Relaxed structures: SiH on Sb2Te3

In the stack, the two sheets are strained by up to about 3% to share a cell.

The stack (H8Sb6Si8Te9), relaxed in r2SCAN+rVV10:
31
Lattice="7.55 0 0 -3.775 6.5385 0 0 0 27.9495" pbc="T T F"
Te 0 0 7.061
Te 3.775 2.179 7.059
Te 0 4.359 7.06
Sb -1.259 2.18 8.724
Sb 2.517 4.36 8.725
Sb -1.258 6.537 8.725
Te 1.254 2.179 10.693
Te -2.514 4.363 10.689
Te 1.26 6.534 10.69
Sb -0.001 0.002 12.656
Sb 3.775 2.18 12.661
Sb 0.001 4.356 12.656
Te 2.522 0.015 14.32
Te 6.282 2.178 14.332
Te 2.521 4.345 14.327
H 4.083 2.349 17.211
H 0.318 2.35 17.217
H -1.582 5.607 17.228
H 2.195 5.629 17.222
Si 4.084 2.349 18.705
Si 0.314 2.35 18.711
Si -1.579 5.614 18.72
Si 2.197 5.623 18.715
Si 0.311 0.172 19.478
Si 4.083 0.172 19.476
Si -1.577 3.435 19.476
Si 2.2 3.442 19.473
H 0.309 0.172 20.97
H 4.084 0.173 20.968
H -1.578 3.432 20.968
H 2.2 3.44 20.966
